Relaxed point defects in Dy2O3 (C2/m)

Each is one defect in a periodic cell, named by the atoms that it adds and removes. Nearby atoms may have rearranged, and its site needn't be the most stable one. Unless it was free, the lattice is the bulk crystal's, which may come from another functional.

One interstitial N atom (Dy30NO45, charge +3), loosely relaxed in r2SCAN:
76
Lattice="-5.4484 1.7426 -8.4656 1.5074 -6.9705 -8.4623 -6.9558 -8.7131 -0.0033" pbc="T T T"
Dy -8.465 -10.454 -15.721
Dy -4.625 -6.99 -15.387
O -9.592 -12.096 -14.429
O -4.863 -5.187 -14.117
O -4.86 -8.688 -14.03
O -7.356 -10.416 -13.71
O -7.426 -6.934 -13.695
Dy -2.768 -5.199 -12.823
Dy -9.538 -10.447 -12.676
Dy -6.585 -12.178 -12.581
Dy -6.555 -8.68 -12.585
Dy -6.435 -5.268 -12.584
O -1.975 -6.955 -11.666
O -8.872 -12.24 -11.627
O -4.565 -1.73 -11.552
O -9.006 -8.659 -11.542
O -4.531 -8.687 -11.371
O -4.504 -5.227 -11.411
O -6.844 -3.552 -10.986
O -6.8 -6.869 -10.92
O -6.713 -13.965 -10.82
O -6.811 -10.411 -10.844
Dy -11.569 -8.719 -10.074
Dy -4.726 -6.956 -10.07
Dy -4.734 -3.452 -10.099
Dy -4.701 -10.42 -10.04
Dy -0.948 -6.982 -9.662
Dy -7.992 -5.221 -9.67
Dy -7.832 -12.204 -9.616
Dy -7.877 -8.718 -9.603
O -2.991 -7.003 -8.759
O -2.976 -3.442 -8.82
O -9.896 -8.754 -8.678
O -3.006 -10.425 -8.624
O -10.006 -5.246 -8.633
O -12.306 -7.068 -8.499
O -5.342 -5.193 -8.481
O -5.52 -1.778 -8.539
O -5.433 -12.162 -8.449
O -5.477 -8.724 -8.432
O -7.896 -6.936 -8.252
O -7.907 -10.47 -8.194
O -0.982 -8.685 -8.167
O -0.973 -5.264 -8.168
O -7.945 -3.525 -8.229
Dy -3.217 -5.206 -7.518
Dy -2.977 -8.656 -7.265
Dy -9.887 -7.021 -7.304
Dy -2.948 -1.792 -7.274
Dy -5.914 -14.103 -7.224
Dy -6.135 -10.362 -6.976
Dy -6.204 -6.941 -6.876
Dy -6.215 -3.457 -6.887
N -1.325 -4.106 -6.253
O -4.11 -3.507 -6.079
O -4.065 -0.015 -6.055
O -4.061 -6.862 -6.044
O -4.195 -10.579 -5.941
O -0.121 -3.757 -5.908
O -6.363 -8.689 -5.596
O -6.386 -5.204 -5.578
O -1.783 -5.041 -5.462
O -8.857 -6.942 -5.299
O -1.932 -1.758 -5.198
Dy -4.428 -5.18 -4.358
Dy -4.321 -8.729 -4.335
Dy -4.317 -1.699 -4.348
Dy -8.098 -8.66 -4.132
Dy -1.274 -3.312 -3.79
O -3.492 -3.473 -3.157
O -6.074 -8.782 -2.971
O -3.9 -6.933 -3.035
O -6.089 -5.123 -2.954
O -1.334 -1.739 -2.297
Dy -6.021 -6.964 -1.784
Dy -2.498 -3.475 -1.02

One interstitial N atom (Dy30NO45, charge +2, atomic moments summing to 0.8 μB), loosely relaxed in r2SCAN:
76
Lattice="-5.4484 1.7426 -8.4656 1.5074 -6.9705 -8.4623 -6.9558 -8.7131 -0.0033" pbc="T T T"
Dy -8.472 -10.468 -15.729
Dy -4.626 -6.994 -15.394
O -9.619 -12.087 -14.447
O -4.868 -5.212 -14.105
O -4.866 -8.695 -14.035
O -7.364 -10.419 -13.712
O -7.421 -6.937 -13.696
Dy -2.78 -5.19 -12.836
Dy -9.548 -10.45 -12.688
Dy -6.575 -12.181 -12.583
Dy -6.557 -8.681 -12.58
Dy -6.462 -5.239 -12.599
O -8.878 -12.233 -11.634
O -8.983 -8.665 -11.557
O -2.026 -6.927 -11.648
O -4.553 -1.725 -11.534
O -4.537 -8.681 -11.372
O -4.519 -5.201 -11.418
O -6.687 -13.943 -10.884
O -6.799 -10.416 -10.85
O -6.793 -6.873 -10.911
O -6.842 -3.529 -10.931
Dy -11.581 -8.715 -10.065
Dy -4.707 -6.934 -10.083
Dy -4.73 -3.446 -10.085
Dy -4.693 -10.415 -10.043
Dy -0.959 -7.003 -9.677
Dy -7.972 -5.225 -9.664
Dy -7.836 -12.224 -9.622
Dy -7.87 -8.726 -9.599
O -2.973 -3.448 -8.803
O -9.895 -8.773 -8.678
O -3 -7.027 -8.748
O -2.996 -10.443 -8.637
O -9.98 -5.248 -8.648
O -5.424 -12.177 -8.462
O -12.299 -7.053 -8.485
O -5.336 -5.203 -8.474
O -5.534 -1.783 -8.54
O -5.484 -8.739 -8.438
O -0.964 -5.308 -8.295
O -7.898 -10.479 -8.199
O -0.983 -8.7 -8.173
O -7.9 -6.95 -8.244
O -7.945 -3.529 -8.216
Dy -3.121 -5.217 -7.494
Dy -2.98 -8.68 -7.272
Dy -9.916 -7.025 -7.319
Dy -6.012 -14.083 -7.18
Dy -2.92 -1.807 -7.241
Dy -6.146 -10.401 -6.954
Dy -6.178 -6.95 -6.894
Dy -6.205 -3.471 -6.888
N -1.419 -4.025 -6.171
O -4.119 -3.499 -6.07
O -4.081 -0.007 -6.061
O -4.182 -10.568 -5.954
O -4.059 -6.893 -6.046
O -0.114 -3.719 -5.891
O -6.359 -8.694 -5.596
O -6.377 -5.221 -5.582
O -1.822 -5.093 -5.383
O -8.881 -6.929 -5.311
O -1.984 -1.667 -5.152
Dy -4.392 -5.178 -4.37
Dy -4.31 -8.72 -4.335
Dy -4.314 -1.687 -4.347
Dy -8.085 -8.631 -4.134
Dy -1.269 -3.318 -3.845
O -3.495 -3.457 -3.16
O -6.049 -8.773 -2.957
O -3.853 -6.931 -3.049
O -6.062 -5.12 -2.957
O -1.324 -1.739 -2.311
Dy -6.023 -6.952 -1.769
Dy -2.476 -3.491 -1.041

One interstitial N atom (Dy60NO90, charge -3), relaxed in r2SCAN:
151
Lattice="-5.4484 8.7131 -8.4656 -5.4484 -8.7131 -8.4656 -13.9116 0 -0.0066" pbc="T T T"
O -20.35 0.005 -16.707
Dy -22.406 -0.007 -15.796
Dy -18.609 -0.003 -15.383
O -16.519 0.025 -14.572
O -9.533 -1.759 -14.548
O -9.639 1.716 -14.519
O -18.973 -1.757 -14.228
O -18.819 1.751 -14.055
O -11.805 -0.055 -14.006
O -14.132 1.765 -13.9
O -21.365 0.063 -13.768
O -14.358 -1.756 -13.719
Dy -16.774 1.795 -12.871
Dy -9.775 -3.509 -12.797
Dy -9.775 0.013 -12.806
Dy -9.76 3.502 -12.807
Dy -20.629 -1.748 -12.706
Dy -13.568 -3.52 -12.56
Dy -16.625 -1.727 -12.574
Dy -13.547 0.015 -12.587
Dy -20.51 1.725 -12.569
Dy -13.542 3.489 -12.617
O -15.776 0.188 -11.862
O -15.831 -3.659 -11.832
O -8.974 -1.75 -11.676
O -18.707 -1.702 -11.682
O -15.931 3.475 -11.67
O -8.991 -5.242 -11.644
O -8.991 1.74 -11.636
O -9.01 5.231 -11.585
O -18.443 -5.22 -11.399
O -11.492 -0.017 -11.352
O -18.425 1.717 -11.376
O -11.492 3.474 -11.388
O -18.447 5.202 -11.355
O -11.5 -3.487 -11.346
O -13.741 -5.28 -10.9
O -20.726 -3.512 -10.851
O -13.786 -1.731 -10.882
O -20.729 0.027 -10.853
O -13.739 1.764 -10.899
O -20.721 3.481 -10.858
O -13.752 5.225 -10.872
O -16.672 -1.698 -10.311
Dy -18.5 -3.343 -10.174
Dy -18.553 -0.128 -10.122
Dy -11.675 1.734 -10.053
Dy -11.647 5.227 -10.084
Dy -18.608 6.973 -10.061
Dy -18.673 -6.919 -10.006
Dy -11.678 -5.236 -10.041
Dy -11.708 -1.751 -10.017
Dy -18.653 3.441 -10.013
Dy -14.863 -6.965 -9.661
Dy -15.151 -3.414 -9.666
Dy -15.088 -0.109 -9.715
Dy -14.85 3.445 -9.653
Dy -7.862 -5.232 -9.6
Dy -7.864 -1.752 -9.639
Dy -7.883 1.728 -9.619
Dy -7.911 5.228 -9.615
Dy -14.842 6.957 -9.633
O -16.894 -7.005 -8.746
O -9.919 -5.237 -8.719
O -9.915 -1.754 -8.744
O -9.93 1.743 -8.725
O -16.89 3.47 -8.728
O -9.951 5.231 -8.714
O -16.884 6.957 -8.725
N -17.074 -3.647 -8.551
O -5.514 -1.697 -8.567
O -17.008 0.133 -8.585
O -12.389 -6.97 -8.493
O -5.67 -5.381 -8.483
O -5.541 1.793 -8.457
O -12.422 3.454 -8.51
O -12.431 6.956 -8.526
O -5.458 8.673 -8.46
O -12.281 -3.484 -8.381
O -12.306 -0.02 -8.406
O -5.45 5.224 -8.449
O -7.968 -7.035 -8.255
O -14.891 1.7 -8.252
O -14.843 -5.249 -8.247
O -7.916 -3.48 -8.175
O -14.872 -1.737 -8.178
O -7.949 -0.004 -8.201
O -7.944 3.498 -8.235
O -14.906 5.194 -8.244
O -7.951 6.952 -8.179
Dy -16.917 -1.777 -7.361
Dy -9.967 -6.996 -7.338
Dy -16.838 -5.319 -7.267
Dy -9.962 -3.489 -7.318
Dy -9.985 -0.013 -7.327
Dy -16.905 1.784 -7.255
Dy -9.96 3.479 -7.323
Dy -16.948 5.211 -7.326
Dy -9.993 6.953 -7.245
Dy -6.027 -3.524 -7.026
Dy -13.138 -5.211 -6.918
Dy -13.141 -1.756 -6.878
Dy -6.167 -0.008 -6.932
Dy -13.17 1.705 -6.926
Dy -13.158 5.209 -6.926
Dy -6.187 6.955 -6.89
Dy -6.322 -6.964 -6.819
Dy -6.279 3.463 -6.827
O -11.05 -5.264 -6.078
O -11.055 -1.741 -6.055
O -11.069 1.743 -6.088
O -4.16 3.479 -6.06
O -11.075 5.174 -6.113
O -4.128 -0.004 -6.003
O -4.099 -3.481 -5.91
O -6.369 -5.155 -5.577
O -6.399 -1.786 -5.648
O -13.331 -0.005 -5.555
O -13.377 3.456 -5.601
O -13.324 -3.5 -5.549
O -6.373 1.689 -5.548
O -6.367 5.241 -5.535
O -8.746 3.451 -5.393
O -15.835 -1.752 -5.26
O -8.918 -0.016 -5.28
O -15.842 1.733 -5.258
O -15.92 5.152 -5.298
O -15.838 -5.235 -5.217
O -8.984 -3.49 -5.23
Dy -4.315 -1.758 -4.376
Dy -11.323 3.426 -4.41
Dy -11.254 -3.487 -4.332
Dy -11.269 -0.014 -4.338
Dy -4.318 1.715 -4.326
Dy -8.095 -1.758 -4.179
Dy -15.056 -3.492 -4.115
Dy -15.061 -0.004 -4.121
Dy -8.106 1.727 -4.136
Dy -15.067 3.487 -4.106
O -10.525 -1.746 -3.158
O -3.546 -0.018 -3.156
O -10.463 1.732 -3.233
O -6.061 -1.75 -2.96
O -13.001 0.019 -2.897
O -6.038 1.733 -2.905
O -15.259 -1.756 -2.387
O -8.312 -0.019 -2.41
O -15.285 1.72 -2.419
Dy -6.213 -0.022 -1.609
Dy -2.468 -0.037 -1.161
O -4.507 -0.051 -0.258

One interstitial N atom (Dy60NO90, charge -1), relaxed in r2SCAN:
151
Lattice="-5.4484 8.7131 -8.4656 -5.4484 -8.7131 -8.4656 -13.9116 0 -0.0066" pbc="T T T"
O -20.299 0.004 -16.708
Dy -22.336 0.033 -15.79
Dy -18.583 0.002 -15.361
Dy -11.896 -1.811 -15.159
O -9.663 -1.76 -14.53
O -16.497 -0.042 -14.519
O -9.486 1.827 -14.48
O -18.803 -1.741 -14.039
O -11.808 0.07 -14.009
O -18.769 1.726 -14.025
O -14.098 -1.756 -13.866
O -21.321 0.002 -13.704
O -14.407 1.742 -13.708
Dy -9.757 -3.488 -12.793
Dy -16.775 -1.729 -12.79
Dy -9.758 0.012 -12.828
Dy -16.703 1.749 -12.803
Dy -9.78 3.474 -12.817
Dy -13.559 -3.512 -12.564
Dy -20.529 -1.734 -12.588
Dy -13.533 0.018 -12.598
Dy -20.515 1.759 -12.593
Dy -13.547 3.48 -12.622
O -15.88 -3.445 -11.693
O -15.948 -0.012 -11.653
O -8.96 -5.238 -11.643
O -8.999 -1.729 -11.642
O -8.993 1.758 -11.626
O -15.961 3.498 -11.638
O -9.04 5.226 -11.64
O -18.46 -5.057 -11.458
O -18.466 -1.706 -11.381
O -11.492 0.007 -11.374
O -18.453 1.767 -11.379
O -11.515 3.478 -11.399
O -11.486 -3.478 -11.339
O -18.432 5.299 -11.332
O -13.762 -5.232 -10.869
O -20.749 -3.449 -10.862
O -13.756 -1.724 -10.878
O -13.766 1.739 -10.867
O -20.714 3.49 -10.866
O -13.767 5.224 -10.869
O -20.728 0.014 -10.843
Dy -18.629 0.038 -10.052
Dy -11.667 1.749 -10.056
Dy -18.608 3.536 -10.061
Dy -11.669 5.225 -10.086
Dy -11.659 -5.218 -10.027
Dy -18.667 -3.445 -10.011
Dy -11.663 -1.726 -10.045
Dy -18.713 7.056 -9.924
Dy -14.811 -6.934 -9.614
Dy -7.853 -5.235 -9.622
Dy -14.855 -3.457 -9.635
Dy -7.915 -1.735 -9.625
Dy -14.857 0.008 -9.643
Dy -7.906 1.74 -9.625
Dy -14.854 3.492 -9.633
Dy -7.94 5.196 -9.639
Dy -14.864 6.968 -9.635
O -16.783 -6.857 -8.696
O -9.917 -5.232 -8.719
O -16.875 -3.452 -8.742
O -9.937 -1.732 -8.714
O -16.885 0.005 -8.734
O -9.944 1.74 -8.715
O -16.885 3.484 -8.719
O -9.986 5.17 -8.727
O -16.866 6.939 -8.723
N -18.813 -8.305 -8.502
O -12.418 -6.958 -8.465
O -19.369 -5.103 -8.494
O -5.461 -1.709 -8.46
O -12.404 0.006 -8.47
O -5.453 1.729 -8.467
O -12.433 3.479 -8.486
O -12.402 6.968 -8.476
O -12.383 -3.468 -8.45
O -5.469 5.15 -8.433
O -6.083 8.246 -8.446
O -7.932 -6.971 -8.22
O -14.836 -5.159 -8.212
O -7.942 -3.473 -8.215
O -14.874 -1.726 -8.223
O -7.942 0.007 -8.199
O -14.884 1.741 -8.23
O -7.944 3.469 -8.193
O -14.893 5.226 -8.214
O -8.051 6.871 -8.233
Dy -9.942 -6.965 -7.298
Dy -16.875 -5.179 -7.288
Dy -9.971 -3.484 -7.307
Dy -16.911 -1.725 -7.309
Dy -9.972 0.003 -7.302
Dy -16.904 1.746 -7.31
Dy -9.967 3.47 -7.3
Dy -16.959 5.24 -7.309
Dy -10.011 6.943 -7.321
Dy -6.082 -6.998 -7.005
Dy -6.215 -3.501 -6.876
Dy -13.152 -1.739 -6.879
Dy -6.184 -0.015 -6.899
Dy -13.162 1.746 -6.893
Dy -6.158 3.454 -6.922
Dy -13.159 5.233 -6.909
Dy -13.158 -5.216 -6.845
O -11.056 -5.222 -6.07
O -4.103 -3.463 -6.066
O -11.053 -1.734 -6.076
O -4.088 0.002 -6.083
O -11.069 1.744 -6.065
O -4.08 3.455 -6.07
O -11.059 5.253 -6.063
O -6.375 -5.253 -5.589
O -6.374 -1.734 -5.559
O -13.328 0.008 -5.58
O -6.368 1.722 -5.557
O -13.337 3.496 -5.596
O -13.299 -3.466 -5.53
O -6.369 5.075 -5.481
O -15.756 -5.195 -5.296
O -8.863 -3.485 -5.301
O -15.816 -1.742 -5.309
O -8.903 0.029 -5.273
O -15.814 1.746 -5.301
O -15.878 5.249 -5.28
O -8.94 3.465 -5.246
Dy -11.272 -0.001 -4.351
Dy -11.265 3.525 -4.365
Dy -11.27 -3.46 -4.312
Dy -4.317 -1.742 -4.347
Dy -4.304 1.752 -4.349
Dy -15.033 -3.449 -4.108
Dy -8.126 -1.731 -4.138
Dy -15.049 0.008 -4.121
Dy -8.065 1.746 -4.142
Dy -15.06 3.502 -4.139
O -10.407 -1.725 -3.227
O -3.546 0.011 -3.208
O -10.689 1.768 -3.083
O -13.012 -0.059 -2.966
O -6.06 -1.724 -2.917
O -6.028 1.763 -2.905
O -15.324 -1.77 -2.434
O -8.318 0.05 -2.421
O -15.173 1.757 -2.42
Dy -12.934 1.797 -1.764
Dy -6.234 0.014 -1.599
Dy -2.516 -0.024 -1.169
O -4.526 0.006 -0.24

One interstitial N atom (Dy60NO90, charge +1), relaxed in r2SCAN:
151
Lattice="-5.4484 8.7131 -8.4656 -5.4484 -8.7131 -8.4656 -13.9116 0 -0.0066" pbc="T T T"
O -10.908 0.05 -16.874
O -20.341 0.001 -16.677
Dy -22.36 0.009 -15.751
Dy -18.612 -0.011 -15.349
O -9.557 -1.736 -14.512
O -16.518 -0.021 -14.548
O -9.53 1.763 -14.533
O -18.784 -1.741 -14.011
O -11.818 0.015 -14.014
O -18.778 1.725 -14.026
O -14.322 -1.744 -13.764
O -14.376 1.718 -13.751
O -21.282 -0.005 -13.736
Dy -9.764 -3.491 -12.779
Dy -16.712 -1.746 -12.812
Dy -9.755 -0.004 -12.781
Dy -16.755 1.717 -12.821
Dy -9.488 3.495 -12.819
Dy -13.555 -3.49 -12.598
Dy -20.52 -1.748 -12.575
Dy -13.562 -0.004 -12.598
Dy -20.476 1.717 -12.573
Dy -13.825 3.493 -12.567
O -15.944 -3.49 -11.661
O -15.951 -0.004 -11.656
O -8.844 5.261 -11.68
O -8.992 -5.234 -11.625
O -8.966 -1.744 -11.642
O -8.942 1.722 -11.631
O -15.975 3.478 -11.643
O -11.496 3.487 -11.538
O -18.448 -5.236 -11.375
O -11.498 -3.47 -11.362
O -18.445 -1.743 -11.376
O -11.496 0.003 -11.359
O -18.453 1.73 -11.365
O -18.463 5.233 -11.351
O -13.76 -5.231 -10.869
O -13.774 -1.734 -10.884
O -13.784 1.766 -10.855
O -20.714 3.468 -10.858
O -20.717 -3.494 -10.833
O -20.71 -0.014 -10.843
O -13.826 5.218 -10.812
Dy -18.62 -6.97 -10.056
Dy -11.663 -5.222 -10.06
Dy -18.599 -3.485 -10.082
Dy -11.704 -1.745 -10.017
Dy -18.617 -0.009 -10.043
Dy -11.703 1.705 -10.027
Dy -18.626 3.478 -10.038
Dy -11.758 5.295 -9.959
Dy -18.617 6.977 -10.042
Dy -14.856 -6.974 -9.638
Dy -7.91 -5.223 -9.601
Dy -14.849 -3.486 -9.647
Dy -7.913 -1.748 -9.61
Dy -14.874 0.014 -9.64
Dy -7.892 1.736 -9.608
Dy -14.878 3.492 -9.575
Dy -7.874 5.233 -9.615
Dy -14.898 6.974 -9.628
O -9.936 5.227 -8.764
O -16.887 -6.971 -8.729
O -9.942 -5.229 -8.715
O -16.878 -3.474 -8.74
O -9.946 -1.736 -8.718
O -16.893 -0.002 -8.709
O -9.945 1.752 -8.739
O -16.905 3.486 -8.694
O -16.908 6.979 -8.691
O -12.413 -6.982 -8.468
O -12.413 -3.494 -8.46
O -12.418 0.071 -8.513
O -12.426 3.499 -8.518
O -5.47 5.234 -8.453
O -12.416 6.935 -8.475
O -5.443 -5.217 -8.4
O -5.474 -1.778 -8.449
O -5.454 1.733 -8.45
O -14.864 -1.734 -8.263
O -7.923 -6.967 -8.183
O -14.882 -5.227 -8.224
O -7.939 -3.487 -8.161
O -7.937 -0.002 -8.195
O -14.9 1.741 -8.19
O -7.927 3.487 -8.206
O -14.905 5.236 -8.184
O -7.926 6.977 -8.212
Dy -9.975 -6.977 -7.307
Dy -16.907 -5.219 -7.349
Dy -10.014 -3.478 -7.312
Dy -16.872 -1.741 -7.292
Dy -9.975 0.003 -7.298
Dy -16.928 1.738 -7.285
Dy -9.958 3.492 -7.315
Dy -16.935 5.232 -7.279
Dy -9.96 6.966 -7.31
Dy -6.159 -7.009 -6.899
Dy -13.143 -5.244 -6.897
Dy -6.131 -3.415 -6.95
Dy -6.192 0.017 -6.878
Dy -13.144 1.753 -6.886
Dy -6.203 3.486 -6.86
Dy -6.205 6.966 -6.862
Dy -13.261 -1.739 -6.791
Dy -13.191 5.229 -6.836
O -11.059 -5.258 -6.07
O -4.046 -3.464 -6.099
O -11.122 -1.717 -6.083
O -4.089 -0.051 -6.05
O -11.043 1.764 -6.091
O -4.108 3.485 -6.051
O -11.066 5.225 -6.095
O -6.401 -1.735 -5.58
O -13.295 -3.529 -5.544
O -13.307 0.058 -5.537
O -6.366 1.734 -5.547
O -13.336 3.478 -5.549
O -6.369 5.229 -5.543
O -6.364 -5.238 -5.381
O -15.586 -1.741 -5.408
O -15.815 -5.23 -5.277
O -9.024 -3.468 -5.26
O -8.905 -0.025 -5.267
O -15.867 1.742 -5.257
O -8.872 3.481 -5.294
O -15.83 5.223 -5.272
Dy -11.304 -3.465 -4.347
Dy -4.395 -1.793 -4.316
Dy -11.263 0.004 -4.337
Dy -4.301 1.725 -4.32
Dy -11.26 3.48 -4.348
N -6.21 -4.305 -4.226
Dy -15.014 -3.465 -4.109
Dy -8.104 -1.788 -4.126
Dy -15.054 0.002 -4.124
Dy -8.114 1.728 -4.134
Dy -15.075 3.478 -4.113
O -10.538 -1.74 -3.162
O -3.537 -0.043 -3.193
O -10.485 1.749 -3.19
O -6.061 -1.737 -2.874
O -13.001 0.008 -2.894
O -6.046 1.74 -2.907
O -15.25 -1.713 -2.397
O -8.329 -0.011 -2.39
O -15.279 1.749 -2.373
Dy -6.235 0.026 -1.576
Dy -2.466 0.003 -1.164
O -4.491 -0.003 -0.258

One interstitial N atom (Dy60NO90, charge -2, atomic moments summing to 0.9 μB), relaxed in r2SCAN:
151
Lattice="-5.4484 8.7131 -8.4656 -5.4484 -8.7131 -8.4656 -13.9116 0 -0.0066" pbc="T T T"
O -10.916 0.005 -16.913
O -20.351 0.011 -16.688
Dy -22.393 0.007 -15.777
Dy -18.617 -0.003 -15.351
O -9.55 -1.72 -14.533
O -16.529 -0.007 -14.539
O -9.591 1.749 -14.524
O -18.887 -1.764 -14.148
O -11.834 0.002 -14
O -18.797 1.749 -14.023
O -21.33 0.055 -13.762
O -14.312 1.749 -13.777
O -14.344 -1.743 -13.729
Dy -9.782 -3.497 -12.786
Dy -9.786 0.018 -12.792
Dy -16.751 1.771 -12.832
Dy -9.777 3.5 -12.79
Dy -16.705 -1.779 -12.65
Dy -20.616 -1.741 -12.676
Dy -13.563 -3.503 -12.575
Dy -13.575 0.007 -12.569
Dy -20.504 1.736 -12.558
Dy -13.576 3.484 -12.591
O -15.803 -3.63 -11.848
O -8.984 -1.729 -11.662
O -15.94 0.072 -11.734
O -15.924 3.479 -11.654
O -9.012 -5.237 -11.625
O -18.69 -1.732 -11.613
O -8.997 1.749 -11.639
O -9.008 5.234 -11.615
O -18.459 -5.207 -11.393
O -18.44 1.732 -11.353
O -11.512 3.471 -11.373
O -11.508 -3.477 -11.337
O -11.506 -0.01 -11.349
O -18.456 5.206 -11.34
O -13.754 -5.258 -10.879
O -20.767 -3.503 -10.856
O -13.796 -1.717 -10.859
O -13.783 1.722 -10.858
O -20.735 3.492 -10.866
O -13.768 5.228 -10.855
O -20.723 0.026 -10.841
Dy -18.603 -3.383 -10.118
O -16.74 -1.889 -10.052
Dy -18.549 -0.116 -10.114
Dy -11.665 5.23 -10.07
Dy -18.657 -6.926 -10.018
Dy -11.682 -5.226 -10.029
Dy -11.71 -1.742 -10.007
Dy -11.694 1.732 -10.033
Dy -18.678 3.446 -9.987
Dy -18.623 6.971 -10.045
Dy -15.021 -3.423 -9.672
Dy -15.055 -0.082 -9.654
Dy -14.867 -6.954 -9.636
Dy -7.893 -5.223 -9.598
Dy -7.888 -1.737 -9.625
Dy -7.891 1.736 -9.614
Dy -14.864 3.459 -9.621
Dy -7.918 5.244 -9.619
Dy -14.858 6.966 -9.62
O -16.9 -6.974 -8.719
O -9.937 -5.232 -8.702
O -9.932 -1.742 -8.725
O -9.94 1.758 -8.718
O -16.902 3.494 -8.712
O -9.954 5.239 -8.713
O -16.897 6.978 -8.713
N -16.995 -3.603 -8.618
O -16.999 0.179 -8.598
O -12.398 -6.968 -8.46
O -5.589 -5.292 -8.478
O -5.523 -1.71 -8.524
O -12.439 3.472 -8.495
O -12.438 6.96 -8.502
O -12.343 -3.476 -8.401
O -12.325 -0.001 -8.397
O -5.559 1.793 -8.439
O -5.469 5.254 -8.441
O -7.967 -6.999 -8.205
O -14.864 -5.236 -8.223
O -7.943 -3.476 -8.184
O -7.959 0.006 -8.187
O -14.897 1.723 -8.212
O -7.942 3.51 -8.246
O -14.919 5.216 -8.215
O -7.954 6.97 -8.184
O -14.854 -1.708 -8.147
Dy -16.922 -1.72 -7.378
Dy -9.988 -6.982 -7.307
Dy -16.878 -5.27 -7.252
Dy -9.981 -3.482 -7.301
Dy -9.991 0.004 -7.312
Dy -9.95 3.493 -7.312
Dy -16.973 5.234 -7.314
Dy -9.993 6.966 -7.254
Dy -16.923 1.812 -7.238
Dy -6.25 -6.957 -6.859
Dy -13.16 -5.211 -6.885
Dy -6.141 -3.496 -6.934
Dy -6.166 0.007 -6.927
Dy -13.161 1.72 -6.909
Dy -13.159 5.215 -6.917
Dy -6.204 6.981 -6.874
Dy -13.145 -1.745 -6.847
Dy -6.323 3.471 -6.784
O -11.069 -5.234 -6.065
O -11.057 1.778 -6.067
O -11.069 5.187 -6.091
O -4.114 -3.49 -5.986
O -11.052 -1.739 -6.042
O -4.117 -0.004 -6.018
O -4.181 3.496 -6.044
O -6.398 -5.197 -5.561
O -6.402 -1.752 -5.602
O -13.383 3.47 -5.586
O -13.328 -3.49 -5.528
O -13.328 0.013 -5.535
O -6.366 1.68 -5.522
O -6.356 5.274 -5.525
O -8.65 3.463 -5.429
O -15.846 -1.743 -5.264
O -8.938 -0.001 -5.254
O -15.924 5.179 -5.288
O -15.832 -5.234 -5.248
O -8.941 -3.488 -5.247
O -15.867 1.745 -5.234
Dy -4.317 -1.745 -4.373
Dy -11.338 3.438 -4.381
Dy -11.269 -3.49 -4.313
Dy -11.267 -0.005 -4.32
Dy -4.33 1.722 -4.311
Dy -15.067 -3.486 -4.114
Dy -8.111 -1.747 -4.148
Dy -15.073 -0.002 -4.114
Dy -8.105 1.735 -4.118
Dy -15.085 3.495 -4.107
O -10.524 -1.742 -3.153
O -10.48 1.75 -3.206
O -3.555 -0.014 -3.148
O -6.061 -1.746 -2.938
O -13.006 0.021 -2.883
O -6.053 1.737 -2.884
O -15.271 -1.736 -2.385
O -8.321 -0.01 -2.391
O -15.289 1.737 -2.389
Dy -6.224 -0.019 -1.586
Dy -2.474 -0.008 -1.146
O -4.509 -0.023 -0.241
